Relaxed structures from a DFT study of CH2NCHC(CH2)O adsorbed on Cu(111)

They can include metastable forms and reference structures, such as a clean host or a free molecule. Learned potentials proposed many of the starting structures, and made any amorphous part.

A slab (C4Cu64H5NO), relaxed in rev-vdW-DF2 with the first 32 atoms held:
75
Lattice="10.2041 0 0 -5.102 8.837 0 0 0 22.5" pbc="T T F"
Cu 1.276 0.736 6
Cu 3.826 0.736 6
Cu 6.378 0.736 6
Cu 8.929 0.736 6
Cu 0 2.946 6
Cu 2.551 2.946 6
Cu 5.102 2.946 6
Cu 7.653 2.946 6
Cu -1.276 5.155 6
Cu 1.275 5.155 6
Cu 3.826 5.155 6
Cu 6.378 5.155 6
Cu -2.551 7.364 6
Cu 0 7.364 6
Cu 2.551 7.364 6
Cu 5.102 7.364 6
Cu 0 0 8.083
Cu 2.551 0 8.083
Cu 5.102 0 8.083
Cu 7.653 0 8.083
Cu -1.276 2.209 8.083
Cu 1.275 2.209 8.083
Cu 3.826 2.209 8.083
Cu 6.378 2.209 8.083
Cu -2.551 4.418 8.083
Cu 0 4.418 8.083
Cu 2.551 4.418 8.083
Cu 5.102 4.418 8.083
Cu -3.827 6.628 8.083
Cu -1.276 6.628 8.083
Cu 1.276 6.628 8.083
Cu 3.826 6.628 8.083
Cu 5.07 1.486 10.128
Cu 7.636 1.495 10.141
Cu -1.303 3.699 10.14
Cu 1.252 3.697 10.136
Cu 3.793 3.693 10.127
Cu 6.344 3.698 10.122
Cu -0.024 5.907 10.142
Cu 5.069 5.917 10.135
Cu -1.304 8.115 10.139
Cu -0.017 1.47 10.189
Cu 2.49 1.468 10.179
Cu -2.578 5.934 10.17
Cu 2.525 5.928 10.165
Cu -3.851 8.115 10.196
Cu 1.274 8.113 10.17
Cu 3.787 8.128 10.199
Cu 3.821 0.778 12.166
Cu 6.319 0.78 12.174
Cu 8.859 0.887 12.202
Cu -0.025 3.017 12.191
Cu 2.516 2.963 12.195
Cu 5.063 2.963 12.197
Cu 7.594 3.024 12.183
Cu 1.233 5.15 12.2
Cu 3.788 5.115 12.173
Cu 6.343 5.15 12.17
Cu -1.301 5.175 12.213
Cu 5.04 7.297 12.175
Cu -0.007 7.373 12.191
Cu -2.483 7.372 12.288
Cu 1.233 0.783 12.356
Cu 2.478 7.312 12.354
N -3.94 8.469 14.092
O 8.777 0.71 14.163
C 5.173 7.685 14.291
C -2.692 7.951 14.325
C 3.822 8.269 14.307
C 2.687 7.4 14.444
H -1.913 8.696 14.509
H 2.87 6.387 14.816
H 5.311 6.716 14.793
H 1.781 7.874 14.829
H -2.617 7.027 14.918

A slab (C4Cu64H5NO), relaxed in rev-vdW-DF2 with the first 32 atoms held:
75
Lattice="10.2041 0 0 -5.102 8.837 0 0 0 22.5" pbc="T T F"
Cu 1.276 0.736 6
Cu 3.826 0.736 6
Cu 6.378 0.736 6
Cu 8.929 0.736 6
Cu 0 2.946 6
Cu 2.551 2.946 6
Cu 5.102 2.946 6
Cu 7.653 2.946 6
Cu -1.276 5.155 6
Cu 1.275 5.155 6
Cu 3.826 5.155 6
Cu 6.378 5.155 6
Cu -2.551 7.364 6
Cu 0 7.364 6
Cu 2.551 7.364 6
Cu 5.102 7.364 6
Cu 0 0 8.083
Cu 2.551 0 8.083
Cu 5.102 0 8.083
Cu 7.653 0 8.083
Cu -1.276 2.209 8.083
Cu 1.275 2.209 8.083
Cu 3.826 2.209 8.083
Cu 6.378 2.209 8.083
Cu -2.551 4.418 8.083
Cu 0 4.418 8.083
Cu 2.551 4.418 8.083
Cu 5.102 4.418 8.083
Cu -3.827 6.628 8.083
Cu -1.276 6.628 8.083
Cu 1.276 6.628 8.083
Cu 3.826 6.628 8.083
Cu -0.034 1.492 10.124
Cu 7.619 1.486 10.133
Cu 1.24 3.696 10.127
Cu 3.802 3.697 10.135
Cu 6.351 3.697 10.138
Cu 2.519 5.909 10.138
Cu 5.082 5.908 10.141
Cu -3.837 8.106 10.141
Cu 1.239 8.113 10.138
Cu 3.794 8.118 10.138
Cu 2.54 1.468 10.163
Cu 5.049 1.473 10.186
Cu -1.312 3.723 10.169
Cu -2.566 5.912 10.192
Cu -0.05 5.92 10.193
Cu -1.294 8.117 10.218
Cu 1.194 0.777 12.155
Cu 6.376 0.782 12.189
Cu 8.894 0.756 12.202
Cu -0.028 2.941 12.186
Cu 7.603 2.938 12.193
Cu 2.518 2.99 12.169
Cu 5.071 2.985 12.201
Cu 1.281 5.139 12.169
Cu 3.801 5.171 12.208
Cu 6.314 5.152 12.197
Cu -2.655 7.383 12.237
Cu 0.094 7.417 12.246
Cu 2.559 7.383 12.194
Cu 5.047 7.378 12.191
Cu 3.803 0.817 12.347
Cu -1.321 5.087 12.305
N 3.189 0.291 14.232
O -1.146 5.562 14.231
C -2.148 7.723 14.216
C -0.958 6.851 14.26
C 0.362 7.403 14.322
H 1.143 6.696 14.616
H 0.484 8.422 14.697
H -2.965 7.369 14.865
H 2.717 2.145 14.992
C 2.573 1.064 15.062
H 1.897 0.658 15.827

A slab (C4Cu64H5NO), relaxed in rev-vdW-DF2 with the first 32 atoms held:
75
Lattice="10.2041 0 0 -5.102 8.837 0 0 0 22.5" pbc="T T F"
Cu 1.276 0.736 6
Cu 3.826 0.736 6
Cu 6.378 0.736 6
Cu 8.929 0.736 6
Cu 0 2.946 6
Cu 2.551 2.946 6
Cu 5.102 2.946 6
Cu 7.653 2.946 6
Cu -1.276 5.155 6
Cu 1.275 5.155 6
Cu 3.826 5.155 6
Cu 6.378 5.155 6
Cu -2.551 7.364 6
Cu 0 7.364 6
Cu 2.551 7.364 6
Cu 5.102 7.364 6
Cu 0 0 8.083
Cu 2.551 0 8.083
Cu 5.102 0 8.083
Cu 7.653 0 8.083
Cu -1.276 2.209 8.083
Cu 1.275 2.209 8.083
Cu 3.826 2.209 8.083
Cu 6.378 2.209 8.083
Cu -2.551 4.418 8.083
Cu 0 4.418 8.083
Cu 2.551 4.418 8.083
Cu 5.102 4.418 8.083
Cu -3.827 6.628 8.083
Cu -1.276 6.628 8.083
Cu 1.276 6.628 8.083
Cu 3.826 6.628 8.083
Cu 2.516 1.491 10.137
Cu -1.312 3.693 10.139
Cu 1.244 3.699 10.132
Cu -2.576 5.904 10.139
Cu -0.029 5.899 10.133
Cu 2.52 5.925 10.145
Cu 5.068 5.898 10.127
Cu -3.854 8.119 10.135
Cu -1.298 8.122 10.133
Cu -0.06 1.471 10.184
Cu 5.072 1.504 10.16
Cu 7.63 1.497 10.193
Cu 3.813 3.685 10.166
Cu 6.353 3.671 10.199
Cu 1.263 8.117 10.168
Cu 3.778 8.129 10.175
Cu 1.253 0.748 12.204
Cu 3.755 0.741 12.188
Cu 6.269 0.748 12.157
Cu 0.006 2.98 12.188
Cu 2.486 2.962 12.197
Cu -1.296 5.207 12.19
Cu 1.233 5.169 12.194
Cu 3.784 5.175 12.176
Cu 6.344 5.217 12.174
Cu -2.58 7.389 12.207
Cu -0.059 7.362 12.178
Cu 5.11 7.368 12.155
Cu 8.936 0.746 12.328
Cu 4.994 2.996 12.313
Cu 7.725 3.032 12.255
Cu 2.531 7.297 12.295
N 7.905 0.268 14.08
C 6.723 0.949 14.213
O 5.521 2.998 14.246
C 6.69 2.422 14.266
C 7.896 3.182 14.342
C 2.846 7.777 14.367
H 3.842 7.359 14.537
H -2.433 4.224 14.647
H 5.889 0.451 14.732
H -1.406 2.685 14.704
H 2.022 7.334 14.942

A slab (C4Cu64H5NO), relaxed in rev-vdW-DF2 with the first 32 atoms held:
75
Lattice="10.2041 0 0 -5.102 8.837 0 0 0 22.5" pbc="T T F"
Cu 1.276 0.736 6
Cu 3.826 0.736 6
Cu 6.378 0.736 6
Cu 8.929 0.736 6
Cu 0 2.946 6
Cu 2.551 2.946 6
Cu 5.102 2.946 6
Cu 7.653 2.946 6
Cu -1.276 5.155 6
Cu 1.275 5.155 6
Cu 3.826 5.155 6
Cu 6.378 5.155 6
Cu -2.551 7.364 6
Cu 0 7.364 6
Cu 2.551 7.364 6
Cu 5.102 7.364 6
Cu 0 0 8.083
Cu 2.551 0 8.083
Cu 5.102 0 8.083
Cu 7.653 0 8.083
Cu -1.276 2.209 8.083
Cu 1.275 2.209 8.083
Cu 3.826 2.209 8.083
Cu 6.378 2.209 8.083
Cu -2.551 4.418 8.083
Cu 0 4.418 8.083
Cu 2.551 4.418 8.083
Cu 5.102 4.418 8.083
Cu -3.827 6.628 8.083
Cu -1.276 6.628 8.083
Cu 1.276 6.628 8.083
Cu 3.826 6.628 8.083
Cu -0.021 1.49 10.141
Cu 7.62 1.491 10.138
Cu -1.309 3.7 10.138
Cu 1.263 3.689 10.14
Cu 6.34 3.694 10.139
Cu -2.587 5.905 10.133
Cu -0.035 5.911 10.125
Cu -3.855 8.116 10.138
Cu 1.239 8.115 10.127
Cu 3.801 8.116 10.135
Cu 2.535 1.494 10.191
Cu 5.051 1.502 10.194
Cu 3.806 3.699 10.218
Cu 2.539 5.888 10.162
Cu 5.048 5.892 10.186
Cu -1.313 8.142 10.169
Cu 1.209 0.734 12.197
Cu 6.38 0.723 12.17
Cu 8.901 0.753 12.208
Cu -0.059 2.961 12.19
Cu 2.442 2.966 12.234
Cu 5.193 2.999 12.25
Cu 7.659 2.965 12.194
Cu -1.312 5.176 12.202
Cu 1.191 5.197 12.155
Cu 6.374 5.201 12.19
Cu -2.603 7.357 12.193
Cu -0.03 7.361 12.187
Cu 2.516 7.411 12.168
Cu 5.069 7.404 12.2
Cu 3.778 0.67 12.305
Cu 3.801 5.236 12.347
O 3.923 1.147 14.234
C 2.93 3.312 14.216
N 3.168 4.715 14.229
C 4.116 2.436 14.263
C 5.438 2.983 14.326
H 6.215 2.272 14.622
H 5.564 4 14.702
H 2.108 2.961 14.86
C 2.539 5.495 15.044
H 2.688 6.575 14.971
H 1.849 5.095 15.8

A slab (C4Cu64H5NO), relaxed in rev-vdW-DF2 with the first 32 atoms held:
75
Lattice="10.2041 0 0 -5.102 8.837 0 0 0 22.5" pbc="T T F"
Cu 1.276 0.736 6
Cu 3.826 0.736 6
Cu 6.378 0.736 6
Cu 8.929 0.736 6
Cu 0 2.946 6
Cu 2.551 2.946 6
Cu 5.102 2.946 6
Cu 7.653 2.946 6
Cu -1.276 5.155 6
Cu 1.275 5.155 6
Cu 3.826 5.155 6
Cu 6.378 5.155 6
Cu -2.551 7.364 6
Cu 0 7.364 6
Cu 2.551 7.364 6
Cu 5.102 7.364 6
Cu 0 0 8.083
Cu 2.551 0 8.083
Cu 5.102 0 8.083
Cu 7.653 0 8.083
Cu -1.276 2.209 8.083
Cu 1.275 2.209 8.083
Cu 3.826 2.209 8.083
Cu 6.378 2.209 8.083
Cu -2.551 4.418 8.083
Cu 0 4.418 8.083
Cu 2.551 4.418 8.083
Cu 5.102 4.418 8.083
Cu -3.827 6.628 8.083
Cu -1.276 6.628 8.083
Cu 1.276 6.628 8.083
Cu 3.826 6.628 8.083
Cu 2.535 1.484 10.117
Cu 5.092 1.494 10.123
Cu 3.809 3.696 10.121
Cu 6.361 3.706 10.127
Cu -0.038 5.901 10.143
Cu 2.519 5.898 10.133
Cu 1.234 8.116 10.135
Cu -0.021 1.481 10.206
Cu 7.653 1.473 10.176
Cu -1.287 3.682 10.171
Cu 1.229 3.678 10.171
Cu -2.589 5.93 10.16
Cu 5.07 5.924 10.154
Cu -3.863 8.125 10.198
Cu -1.333 8.101 10.169
Cu 3.798 8.12 10.161
Cu 6.343 0.745 12.206
Cu 1.407 0.84 12.188
Cu 3.884 0.77 12.16
Cu 2.581 2.998 12.156
Cu 5.084 2.97 12.202
Cu 7.585 2.968 12.203
Cu 3.767 5.146 12.187
Cu -1.334 5.187 12.188
Cu 1.22 5.169 12.194
Cu 6.33 5.152 12.186
Cu 2.442 7.341 12.168
Cu 4.978 7.298 12.221
Cu -0.05 7.371 12.207
Cu 8.848 0.741 12.274
Cu -0.089 2.971 12.319
Cu -2.61 7.38 12.364
O 4.711 8.621 13.866
C 0.856 0.106 14.177
C 1.263 1.468 14.342
N 0.358 2.534 14.295
C -3.254 7.878 14.291
H -3.679 6.943 14.677
H -2.33 8.167 14.806
H 2.209 1.636 14.872
H -0.152 4.413 14.964
C 0.535 3.57 15.053
H 1.357 3.619 15.783
